Relaxed structures: P63/mmc CuScO2(11-20) on F-43m ZnSe(100)

1 cell of CuScO2(11-20) on 4 of ZnSe(100), with [1-100] along [001]; the film is strained by +1.5% and −0.8% in the plane and +0.0% along its normal. The learned potential PET-MAD placed the film on the substrate, for up to three pairs of terminations. DFT then relaxed up to 6 Å on each side of the interface, with the rest of the substrate held and the rest of the film rigid, and the same atoms of each slab alone.

The interface (24 Cu, 48 O, 24 Sc, 28 Se and 28 Zn atoms), relaxed in r2SCAN+rVV10:
152
Lattice="3.9914 3.9914 0 -7.9828 7.9828 0 0 0 50.4" pbc="T T F"
Zn 1.99 2.002 6.588
Zn -2.001 5.994 6.588
Se -0.246 1.996 6.711
Se -4.238 5.988 6.711
Se 0.238 5.988 6.706
Se -3.754 9.979 6.706
Zn -0.005 3.993 8.174
Zn 3.988 3.991 8.173
Zn -3.996 7.985 8.174
Zn -0.004 7.982 8.173
Se -2 4.002 9.603
Se 1.991 3.98 9.602
Se -5.991 7.994 9.603
Se -2.001 7.972 9.602
Zn -1.996 1.996 11.014
Zn 1.996 1.996 11.014
Zn -5.987 5.987 11.014
Zn -1.996 5.987 11.014
Se 0 1.996 12.425
Se -3.991 5.987 12.425
Se 0 5.987 12.425
Se -3.991 9.979 12.425
Zn 0 0 13.836
Zn -3.991 3.991 13.836
Zn 0 3.991 13.836
Zn -3.991 7.983 13.836
Se -1.996 3.991 15.248
Se 1.996 3.991 15.248
Se -5.987 7.983 15.248
Se -1.996 7.983 15.248
Zn -1.996 1.996 16.659
Zn 1.996 1.996 16.659
Zn -5.987 5.987 16.659
Zn -1.996 5.987 16.659
Se 0 1.996 18.07
Se -3.991 5.987 18.07
Se 0 5.987 18.07
Se -3.991 9.979 18.07
Zn -3.974 3.994 19.491
Zn -0.02 3.989 19.471
Zn 3.954 3.995 19.471
Zn -3.927 7.979 19.465
Se -5.965 7.98 20.783
Se -1.983 4.005 20.934
Se 1.954 3.99 20.883
Se -1.96 7.942 20.924
Zn -6.006 6.036 22.212
Zn -5.91 9.916 22.225
Zn 1.929 5.978 22.308
Zn -1.886 5.963 22.404
Se 0.013 1.746 23.627
Se -3.969 10.187 23.61
Se -4.035 5.96 23.719
Se 0.067 6.162 23.914
Zn 0.118 3.913 24.525
Zn -3.49 8.097 24.543
O -2.505 8.559 26.192
Sc -4.449 5.144 26.337
Sc -0.417 1.235 26.375
O 0.102 3.303 26.413
O 3.079 3.323 26.504
O -2.555 5.657 26.531
Cu -3.663 9.99 26.506
Cu -1.279 4.439 26.707
Sc 1.588 3.282 27.841
O 2.149 5.36 27.842
O -4.616 6.573 27.797
Sc -2.542 7.192 27.807
O 0.92 1.241 27.892
Cu 0.852 6.617 27.928
Cu -5.891 7.846 27.889
O -0.509 7.813 27.889
O -2.582 8.624 29.445
Cu -3.817 9.958 29.439
Sc -0.506 1.326 29.499
O 0.12 3.342 29.475
O 2.892 3.274 29.519
Cu -1.205 4.595 29.453
Sc -4.546 5.249 29.48
O -2.515 5.867 29.497
O 0.863 1.258 31.08
Sc 1.472 3.304 31.064
O 2.091 5.348 31.069
O -4.585 6.648 31.058
Cu 0.801 6.623 31.063
Sc -2.545 7.275 31.053
Cu -5.864 7.933 31.071
O -0.502 7.885 31.072
Sc -0.532 1.292 32.668
O 2.839 3.248 32.667
O 0.085 3.329 32.669
Cu -1.195 4.623 32.668
Sc -4.522 5.287 32.668
O -2.485 5.908 32.668
O -2.569 8.658 32.668
Cu -3.852 9.95 32.666
O 0.843 1.252 34.274
Sc 1.464 3.288 34.274
O 2.081 5.325 34.275
Cu 0.801 6.619 34.275
O -4.564 6.663 34.275
Sc -2.526 7.283 34.275
O -0.489 7.904 34.275
Cu -5.848 7.954 34.273
Sc -0.532 1.292 35.881
O 2.839 3.248 35.881
O 0.085 3.329 35.882
Cu -1.195 4.623 35.882
Sc -4.522 5.287 35.882
O -2.485 5.908 35.882
O -2.569 8.658 35.881
Cu -3.852 9.95 35.88
O 0.843 1.252 37.487
Sc 1.464 3.288 37.488
O 2.081 5.325 37.489
Cu 0.801 6.619 37.488
O -4.564 6.663 37.488
Sc -2.526 7.283 37.488
O -0.489 7.904 37.488
Cu -5.848 7.954 37.486
Sc -0.532 1.292 39.095
O 2.839 3.248 39.094
O 0.085 3.329 39.095
Cu -1.195 4.623 39.095
Sc -4.522 5.287 39.095
O -2.485 5.908 39.095
O -2.569 8.658 39.095
Cu -3.852 9.95 39.093
Sc 1.463 3.288 40.634
Sc -2.527 7.282 40.635
O 0.84 1.256 40.689
O 2.085 5.322 40.691
Cu 0.793 6.611 40.712
O -4.56 6.661 40.69
O -0.495 7.905 40.69
Cu -5.846 7.955 40.708
Cu -1.166 4.651 42.216
Cu -3.889 9.911 42.217
O 2.848 3.237 42.266
O 0.076 3.338 42.269
O -2.477 5.894 42.266
O -2.577 8.669 42.27
Sc -0.532 1.291 42.4
Sc -4.522 5.285 42.401
Sc 1.464 3.286 43.695
Cu 0.695 6.511 43.691
Sc -2.526 7.279 43.694
Cu -5.741 8.058 43.69
O 0.964 1.35 43.823
O 1.96 5.223 43.822
O -4.464 6.783 43.824
O -0.59 7.779 43.825

The strained slab of P63/mmc CuScO2(11-20) alone (24 Cu, 48 O and 24 Sc atoms), relaxed in r2SCAN+rVV10:
96
Lattice="3.9914 3.9914 0 -7.9828 7.9828 0 0 0 30.72" pbc="T T F"
O -0.037 3.223 6.615
O 2.97 3.348 6.615
O -2.584 5.776 6.615
O -2.46 8.783 6.614
Sc -0.528 1.289 6.748
Cu -1.323 4.487 6.732
Sc -4.518 5.284 6.749
Cu -3.722 10.071 6.731
Sc 1.467 3.286 8.026
Sc -2.523 7.28 8.026
O 0.859 1.238 8.177
O 2.075 5.334 8.175
O -4.57 6.671 8.175
Cu 0.857 6.668 8.245
Cu -5.907 7.886 8.245
O -0.475 7.888 8.176
O 0.088 3.324 9.739
O 2.845 3.25 9.74
Cu -1.21 4.602 9.713
O -2.486 5.903 9.739
O -2.559 8.659 9.739
Cu -3.835 9.96 9.715
Sc -0.53 1.292 9.807
Sc -4.519 5.285 9.807
Sc 1.466 3.287 11.324
Sc -2.523 7.281 11.324
O 0.854 1.247 11.357
O 2.08 5.327 11.359
Cu 0.805 6.617 11.355
O -4.562 6.667 11.358
Cu -5.855 7.939 11.354
O -0.483 7.894 11.358
Sc -0.528 1.29 12.95
O 2.843 3.246 12.949
Cu -1.191 4.621 12.95
Sc -4.517 5.285 12.95
O -2.481 5.906 12.95
O -2.565 8.656 12.95
Cu -3.848 9.948 12.948
O 0.089 3.327 12.95
O 0.848 1.25 14.556
Sc 1.468 3.286 14.556
O 2.085 5.323 14.557
Cu 0.805 6.617 14.557
O -4.56 6.661 14.556
Sc -2.522 7.281 14.556
O -0.485 7.902 14.557
Cu -5.843 7.952 14.555
Sc -0.528 1.29 16.163
O 2.843 3.246 16.163
O 0.089 3.327 16.164
Cu -1.191 4.621 16.163
Sc -4.517 5.285 16.163
O -2.481 5.906 16.163
O -2.565 8.656 16.163
Cu -3.848 9.948 16.162
O 0.848 1.25 17.769
Sc 1.468 3.286 17.77
O 2.085 5.323 17.77
Cu 0.805 6.617 17.77
O -4.56 6.661 17.77
Sc -2.522 7.281 17.77
O -0.485 7.902 17.77
Cu -5.843 7.952 17.768
Sc -0.528 1.29 19.377
O 2.843 3.246 19.376
O 0.089 3.327 19.377
Cu -1.191 4.621 19.377
Sc -4.517 5.285 19.377
O -2.481 5.906 19.377
O -2.565 8.656 19.377
Cu -3.848 9.948 19.375
Sc 1.467 3.286 20.916
Sc -2.523 7.28 20.917
O 0.844 1.254 20.971
O 2.089 5.32 20.973
Cu 0.797 6.609 20.994
O -4.556 6.659 20.972
O -0.491 7.903 20.972
Cu -5.841 7.953 20.99
O 2.852 3.236 22.547
Cu -1.161 4.649 22.497
O -2.473 5.892 22.548
Cu -3.885 9.909 22.499
O 0.08 3.336 22.551
O -2.573 8.667 22.552
Sc -0.528 1.289 22.682
Sc -4.518 5.283 22.683
Sc 1.468 3.284 23.976
Cu 0.7 6.509 23.973
Sc -2.522 7.277 23.976
Cu -5.737 8.056 23.972
O 0.968 1.348 24.105
O 1.964 5.221 24.104
O -4.46 6.781 24.106
O -0.586 7.777 24.107

The interface (24 Cu, 48 O, 24 Sc, 28 Se and 28 Zn atoms), relaxed in r2SCAN+rVV10:
152
Lattice="3.9914 3.9914 0 -7.9828 7.9828 0 0 0 51.84" pbc="T T F"
Se -0.01 1.993 6.652
Se -4.001 5.985 6.652
Zn -0.003 0.492 8.377
Zn 0 3.499 8.374
Zn -3.995 4.484 8.377
Zn -3.992 7.491 8.374
Se -1.997 3.993 9.695
Se 1.991 3.994 9.698
Se -5.989 7.984 9.695
Se -2.001 7.985 9.698
Zn -1.974 5.989 11.125
Zn 1.976 5.99 11.126
Zn -5.965 9.981 11.125
Zn -2.016 9.982 11.126
Se 0 1.996 12.531
Se -3.991 5.987 12.531
Se 0 5.987 12.531
Se -3.991 9.979 12.531
Zn 0 0 13.943
Zn -3.991 3.991 13.943
Zn 0 3.991 13.943
Zn -3.991 7.983 13.943
Se -1.996 3.991 15.354
Se 1.996 3.991 15.354
Se -5.987 7.983 15.354
Se -1.996 7.983 15.354
Zn -1.996 1.996 16.765
Zn 1.996 1.996 16.765
Zn -5.987 5.987 16.765
Zn -1.996 5.987 16.765
Se 0 1.996 18.176
Se -3.991 5.987 18.176
Se 0 5.987 18.176
Se -3.991 9.979 18.176
Zn 0 0 19.587
Zn -3.991 3.991 19.587
Zn 0 3.991 19.587
Zn -3.991 7.983 19.587
Se 1.994 4 20.966
Se -1.992 4.127 20.995
Se -5.996 7.843 20.99
Se -1.996 7.975 21.031
Zn -2.026 2.076 22.249
Zn -5.981 9.906 22.222
Zn -5.874 5.891 22.568
Zn -2.11 6.069 22.58
Se -0.002 2.005 23.636
Se -4.094 9.745 23.716
Se 0.082 6.212 23.751
Se -4.003 5.998 24.149
Zn -7.744 7.872 24.684
Zn -0.225 4.101 24.757
Zn -3.668 3.838 25.624
Zn -4.393 8.194 25.615
Se -1.511 4.444 26.603
Se -6.553 7.492 26.585
O -0.644 8.048 27.439
O -3.551 7.98 27.461
Sc -4.2 6.03 27.744
O 1.787 2.538 27.792
O 1.88 5.428 27.8
Sc -0.178 2.05 27.857
Cu 0.497 6.609 27.883
Cu -4.783 9.37 27.895
Sc -2.122 7.958 29.086
Sc 1.868 3.98 29.198
O -5.513 5.99 29.238
O -2.794 5.966 29.186
O -0.089 0.624 29.34
O -0.196 3.386 29.389
Cu -1.459 4.711 29.4
Cu -6.834 7.266 29.394
Cu 0.506 6.625 30.768
O -0.771 7.921 30.754
O -3.481 8.009 30.751
Cu -4.759 9.308 30.762
Sc -0.126 1.976 30.92
O 1.92 2.579 30.897
O 1.812 5.374 30.901
Sc -4.119 5.966 30.853
Sc 1.862 3.978 32.437
Cu -1.464 4.657 32.42
O -2.75 5.942 32.421
O -5.494 6 32.42
Cu -6.783 7.282 32.422
Sc -2.131 7.969 32.404
O -0.079 0.582 32.484
O -0.183 3.375 32.484
Sc -0.13 1.98 34.042
O 1.907 2.601 34.042
O 1.823 5.352 34.042
Sc -4.123 5.968 34.042
Cu 0.54 6.644 34.04
O -0.752 7.924 34.041
O -3.506 8.005 34.042
Cu -4.786 9.3 34.042
O -0.089 0.606 35.649
O -0.173 3.356 35.648
Sc 1.866 3.976 35.648
Cu -1.456 4.648 35.647
O -2.748 5.929 35.648
O -5.502 6.01 35.649
Cu -6.782 7.304 35.649
Sc -2.127 7.964 35.648
Sc -0.13 1.98 37.255
O 1.907 2.601 37.255
O 1.823 5.352 37.255
Sc -4.123 5.968 37.255
Cu 0.54 6.644 37.254
O -0.752 7.924 37.255
O -3.506 8.005 37.256
Cu -4.786 9.3 37.255
O -0.089 0.606 38.862
O -0.173 3.356 38.862
Sc 1.866 3.976 38.862
Cu -1.456 4.648 38.86
O -2.748 5.929 38.861
O -5.502 6.01 38.863
Cu -6.782 7.304 38.862
Sc -2.127 7.964 38.862
Sc -0.13 1.98 40.469
O 1.907 2.601 40.469
O 1.823 5.352 40.469
Sc -4.123 5.968 40.469
Cu 0.54 6.644 40.467
O -0.752 7.924 40.468
O -3.506 8.005 40.469
Cu -4.786 9.3 40.469
Sc 1.865 3.976 42.009
Sc -2.128 7.964 42.008
O -0.095 0.607 42.064
O -0.168 3.354 42.064
Cu -1.454 4.648 42.082
O -2.751 5.932 42.063
O -5.498 6.007 42.065
Cu -6.789 7.296 42.086
O 1.915 2.587 43.64
O 1.814 5.363 43.644
Cu 0.502 6.604 43.591
O -0.743 7.914 43.639
O -3.515 8.014 43.643
Cu -4.757 9.327 43.589
Sc -0.131 1.979 43.775
Sc -4.124 5.967 43.774
Sc 1.865 3.972 45.068
Cu -1.35 4.751 45.064
Cu -6.887 7.196 45.065
Sc -2.127 7.962 45.068
O -0.19 0.481 45.199
O -0.072 3.476 45.198
O -5.622 5.908 45.196
O -2.627 6.026 45.197
